Relaxed surfaces of HfPt5Al2 (I4/mmm)

Miller indices refer to the conventional cell with roughly a = 4.0 Å, c = 14.2 Å. A slab's termination, or an adsorbate's site, needn't be the most stable one. Unless it was free, the lattice is the bulk crystal's, which may come from another functional.

A (116) slab (12 Al, 6 Hf and 30 Pt atoms), relaxed in r2SCAN:
48
Lattice="5.6572 0 0 0 11.3802 0 0 0 26.231" pbc="T T F"
Pt 1.439 5.797 7.156
Pt 4.218 5.797 7.156
Al 0 4.123 8.179
Pt 2.829 7.759 8.338
Hf 0 7.523 8.554
Pt 1.43 10.007 9.091
Pt 4.227 10.007 9.091
Al 0 0.72 9.256
Al 2.829 0.77 9.267
Hf 2.829 5.323 9.529
Pt 1.431 2.81 9.738
Pt 4.226 2.81 9.738
Pt 0 5.192 10.44
Pt 1.434 7.522 10.953
Pt 4.223 7.522 10.953
Al 0 9.797 11.147
Al 2.829 9.741 11.189
Pt 1.418 0.582 11.55
Pt 4.239 0.582 11.55
Hf 0 2.971 12.2
Pt 2.829 3.002 12.205
Pt 1.441 5.413 12.916
Pt 4.216 5.413 12.916
Al 0 7.524 13.065
Al 2.829 7.634 13.166
Pt 1.387 9.745 13.315
Pt 4.27 9.745 13.315
Pt 0 0.776 14.026
Hf 2.829 0.807 14.031
Pt 1.411 3.196 14.681
Pt 4.246 3.196 14.681
Al 0 5.417 15.042
Al 2.829 5.361 15.084
Pt 1.395 7.636 15.278
Pt 4.262 7.636 15.278
Pt 2.829 9.966 15.791
Pt 1.398 0.968 16.493
Pt 4.259 0.968 16.493
Hf 0 9.835 16.702
Al 0 3.007 16.964
Al 2.829 3.057 16.975
Pt 1.398 5.151 17.14
Pt 4.259 5.151 17.14
Hf 2.829 7.635 17.676
Pt 0 7.398 17.893
Al 2.829 11.034 18.052
Pt 1.39 9.361 19.075
Pt 4.267 9.361 19.075

A (001) slab (4 Al, 2 Hf and 10 Pt atoms), relaxed in r2SCAN:
16
Lattice="4.0002 0 0 0 4.0002 0 0 0 30.0617" pbc="T T F"
Al 0 0 7.858
Pt 2 0 9.251
Pt 0 2 9.251
Hf 2 2 11.201
Pt 0 0 11.286
Pt 2 0 13.338
Pt 0 2 13.338
Al 0 0 14.987
Al 2 2 15.075
Pt 2 0 16.724
Pt 0 2 16.724
Pt 2 2 18.776
Hf 0 0 18.861
Pt 2 0 20.811
Pt 0 2 20.811
Al 2 2 22.204
